Relaxed surfaces of RhPdSn (Pnma)

Miller indices refer to the conventional cell with roughly a = 5.6 Å, b = 4.3 Å, c = 8.2 Å. A slab's termination, or an adsorbate's site, needn't be the most stable one. Unless it was free, the lattice is the bulk crystal's, which may come from another functional.

A (100) slab (8 Pd, 8 Rh and 8 Sn atoms), relaxed in r2SCAN:
24
Lattice="4.3136 0 0 0 8.0645 0 0 0 25.0936" pbc="T T F"
Pd 1.078 1.681 7.356
Sn 3.235 3.097 8.089
Sn 1.078 7.193 8.072
Rh 1.078 4.558 8.312
Rh 3.235 0.532 8.875
Pd 3.235 5.906 9.484
Pd 1.078 2.226 10.004
Rh 1.078 7.501 10.777
Sn 1.078 4.819 10.904
Sn 3.235 0.836 11.439
Rh 3.235 3.463 11.572
Pd 3.235 6.259 12.297
Pd 1.078 1.806 12.797
Rh 1.078 4.602 13.522
Sn 1.078 7.229 13.654
Sn 3.235 3.245 14.189
Rh 3.235 0.564 14.316
Pd 3.235 5.839 15.089
Pd 1.078 2.159 15.609
Rh 1.078 7.532 16.219
Rh 3.235 3.507 16.781
Sn 3.235 0.871 17.022
Sn 1.078 4.967 17.004
Pd 3.235 6.384 17.738

A (210) slab (20 Pd, 20 Rh and 20 Sn atoms), relaxed in r2SCAN:
60
Lattice="8.0645 0 0 0 10.2828 0 0 0 24.5358" pbc="T T F"
Sn 4.925 2.791 7.168
Sn 7.171 7.932 7.168
Pd 5.767 0.206 7.304
Pd 6.33 5.347 7.304
Rh 7.512 2.511 7.584
Rh 4.585 7.653 7.584
Sn 0.907 4.712 7.828
Sn 3.126 9.854 7.828
Pd 2.284 2.194 7.918
Rh 3.547 4.906 7.939
Pd 1.748 7.336 7.918
Rh 0.486 10.047 7.939
Rh 4.558 1.114 9.632
Pd 5.872 3.78 9.557
Rh 7.539 6.255 9.632
Pd 6.225 8.921 9.557
Sn 7.23 1.166 9.728
Sn 4.866 6.307 9.728
Sn 3.237 3.332 10.212
Rh 0.588 3.411 10.178
Sn 0.795 8.473 10.212
Rh 3.444 8.552 10.178
Pd 1.819 0.762 10.321
Pd 2.213 5.903 10.321
Pd 6.252 2.317 11.922
Sn 7.262 4.87 11.886
Pd 5.844 7.459 11.922
Sn 4.835 10.011 11.886
Rh 4.598 4.749 12.03
Rh 7.499 9.891 12.03
Rh 3.467 1.914 12.505
Rh 0.566 7.056 12.505
Sn 0.803 1.794 12.65
Pd 1.812 4.347 12.614
Sn 3.23 6.935 12.65
Pd 2.22 9.488 12.614
Pd 5.852 0.76 14.215
Pd 6.245 5.902 14.215
Sn 4.828 3.332 14.324
Sn 7.269 8.473 14.324
Rh 7.477 3.253 14.358
Rh 4.62 8.394 14.358
Sn 3.198 0.356 14.808
Sn 0.834 5.498 14.808
Rh 0.526 0.408 14.903
Rh 3.507 5.55 14.903
Pd 2.192 2.884 14.979
Pd 1.84 8.025 14.979
Rh 4.518 1.758 16.597
Pd 5.781 4.469 16.618
Rh 7.579 6.899 16.597
Pd 6.316 9.611 16.618
Sn 7.158 1.951 16.708
Sn 4.939 7.093 16.708
Rh 0.553 4.152 16.952
Rh 3.48 9.294 16.952
Pd 1.735 1.316 17.232
Pd 2.298 6.458 17.232
Sn 3.139 3.873 17.368
Sn 0.893 9.015 17.368

A (013) slab (20 Pd, 20 Rh and 20 Sn atoms), relaxed in r2SCAN:
60
Lattice="5.5952 0 0 0 15.248 0 0 0 23.8834" pbc="T T F"
Sn 1.725 4.117 7.195
Sn 1.073 11.741 7.195
Pd 0.224 1.586 7.358
Rh 1.058 6.694 7.418
Sn 3.966 6.879 7.379
Pd 2.574 9.21 7.358
Rh 1.739 14.318 7.418
Sn 4.427 14.503 7.379
Pd 3.048 1.788 7.598
Rh 4.622 4.305 7.557
Pd 5.344 9.412 7.598
Rh 3.771 11.929 7.557
Pd 2.618 5.516 9.485
Pd 0.179 13.14 9.485
Sn 1.662 0.521 9.564
Rh 0.995 3.085 9.573
Sn 1.136 8.145 9.564
Rh 1.802 10.709 9.573
Rh 4.6 0.583 9.752
Sn 3.949 3.166 9.783
Rh 3.793 8.207 9.752
Sn 4.443 10.79 9.783
Pd 5.4 5.772 9.853
Pd 2.993 13.396 9.853
Pd 2.59 1.876 11.748
Pd 0.208 9.5 11.748
Sn 1.155 4.455 11.827
Rh 1.786 7.014 11.846
Sn 1.642 12.079 11.827
Rh 1.012 14.638 11.846
Rh 3.809 4.573 12.038
Rh 4.584 12.197 12.038
Pd 5.388 2.087 12.135
Sn 4.44 7.133 12.056
Pd 3.005 9.711 12.135
Sn 3.953 14.757 12.056
Pd 0.195 5.816 14.031
Pd 2.602 13.44 14.031
Sn 1.152 0.798 14.101
Rh 1.803 3.38 14.131
Sn 1.646 8.422 14.101
Rh 0.995 11.004 14.131
Rh 3.793 0.879 14.31
Sn 4.46 3.442 14.319
Rh 4.6 8.503 14.31
Sn 3.933 11.066 14.319
Pd 2.977 6.071 14.399
Pd 5.416 13.695 14.399
Pd 0.251 2.175 16.285
Rh 0.973 7.282 16.326
Pd 2.547 9.799 16.285
Rh 1.824 14.906 16.326
Pd 3.022 2.377 16.526
Sn 1.629 4.708 16.504
Rh 4.537 4.893 16.466
Pd 5.371 10.001 16.526
Sn 1.169 12.332 16.504
Rh 3.856 12.517 16.466
Sn 3.871 7.47 16.688
Sn 4.522 15.094 16.688

A (101) slab (12 Pd, 12 Rh and 12 Sn atoms), relaxed in r2SCAN:
36
Lattice="4.3136 0 0 0 9.8154 0 0 0 27.1647" pbc="T T F"
Sn 1.078 1.384 7.28
Pd 3.235 3.324 7.643
Sn 1.078 5.043 7.904
Rh 3.235 6.456 8.011
Pd 1.078 8.547 7.99
Rh 3.235 0.718 8.575
Rh 1.078 2.832 9.523
Sn 3.235 8.248 9.854
Pd 3.235 4.662 10.091
Rh 1.078 6.685 10.101
Pd 1.078 0.021 10.485
Sn 3.235 2.008 10.84
Sn 1.078 4.649 11.766
Pd 3.235 6.644 12.09
Pd 1.078 1.987 12.502
Rh 3.235 9.708 12.453
Sn 1.078 8.203 12.68
Rh 3.235 3.877 13.078
Rh 1.078 5.939 14.087
Sn 3.235 1.612 14.484
Rh 1.078 0.108 14.711
Pd 3.235 7.828 14.662
Pd 1.078 3.171 15.075
Sn 3.235 5.167 15.398
Sn 1.078 7.808 16.325
Pd 3.235 9.794 16.68
Rh 3.235 3.131 17.064
Pd 1.078 5.153 17.074
Sn 1.078 1.567 17.311
Rh 3.235 6.984 17.642
Rh 1.078 9.097 18.59
Pd 3.235 1.268 19.175
Rh 1.078 3.36 19.154
Sn 3.235 4.773 19.26
Pd 1.078 6.492 19.521
Sn 3.235 8.431 19.884

A (010) slab (12 Pd, 12 Rh and 12 Sn atoms), relaxed in r2SCAN:
36
Lattice="5.5952 0 0 0 8.0645 0 0 0 25.124" pbc="T T F"
Sn 4.613 4.691 7.05
Sn 1.815 7.406 7.05
Pd 2.661 1.881 7.258
Pd 5.458 2.151 7.258
Rh 1.904 4.759 7.313
Rh 4.702 7.337 7.313
Rh 1.035 0.513 9.318
Sn 3.988 0.822 9.312
Sn 1.19 3.21 9.312
Rh 3.833 3.519 9.318
Pd 0.209 5.819 9.363
Pd 3.007 6.278 9.363
Pd 2.589 1.78 11.465
Pd 5.387 2.253 11.465
Rh 1.794 4.587 11.484
Sn 4.447 4.854 11.494
Sn 1.65 7.243 11.494
Rh 4.592 7.509 11.484
Rh 1.003 0.555 13.64
Sn 3.945 0.821 13.63
Sn 1.148 3.211 13.63
Rh 3.801 3.477 13.64
Pd 0.208 5.812 13.659
Pd 3.006 6.285 13.659
Pd 2.588 1.786 15.761
Pd 5.386 2.246 15.761
Rh 1.763 4.546 15.806
Sn 4.405 4.854 15.812
Sn 1.608 7.242 15.812
Rh 4.56 7.551 15.806
Rh 0.894 0.727 17.812
Rh 3.691 3.305 17.812
Pd 0.137 5.913 17.866
Pd 2.935 6.184 17.866
Sn 3.78 0.659 18.074
Sn 0.982 3.373 18.074

A (201) slab (16 Pd, 16 Rh and 16 Sn atoms), relaxed in r2SCAN:
48
Lattice="4.3136 0 0 0 17.072 0 0 0 24.8247" pbc="T T F"
Sn 1.078 6.437 7.331
Rh 3.235 7.889 7.654
Sn 1.078 12.405 8.015
Pd 1.078 0.925 8.06
Pd 1.078 9.714 8.138
Rh 1.078 3.94 8.199
Sn 3.235 2.467 8.438
Pd 3.235 14.165 8.784
Pd 3.235 5.551 9.034
Rh 3.235 11.459 9.176
Sn 1.078 15.74 9.473
Rh 3.235 0.165 9.836
Rh 1.078 7.446 9.808
Sn 3.235 8.979 9.967
Pd 1.078 2.186 10.467
Sn 1.078 4.921 10.632
Rh 1.078 13.233 10.562
Pd 1.078 10.322 10.905
Pd 3.235 14.893 11.456
Pd 3.235 6.779 11.591
Rh 3.235 3.857 11.651
Sn 3.235 12.12 11.702
Rh 1.078 16.814 12.005
Sn 3.235 1.281 12.188
Sn 1.078 8.172 12.637
Rh 3.235 9.71 12.819
Sn 1.078 14.405 13.123
Pd 1.078 2.674 13.233
Rh 1.078 5.596 13.174
Pd 1.078 11.632 13.368
Pd 3.235 16.203 13.92
Sn 3.235 4.532 14.193
Rh 3.235 13.292 14.263
Pd 3.235 7.266 14.358
Sn 1.078 0.474 14.858
Rh 3.235 2.007 15.017
Rh 1.078 9.288 14.988
Sn 3.235 10.785 15.351
Rh 1.078 15.065 15.649
Pd 1.078 3.902 15.791
Pd 1.078 12.359 16.041
Sn 1.078 6.985 16.387
Rh 3.235 5.513 16.625
Pd 3.235 16.811 16.687
Pd 3.235 8.528 16.765
Sn 3.235 14.12 16.809
Rh 1.078 1.564 17.171
Sn 3.235 3.015 17.494
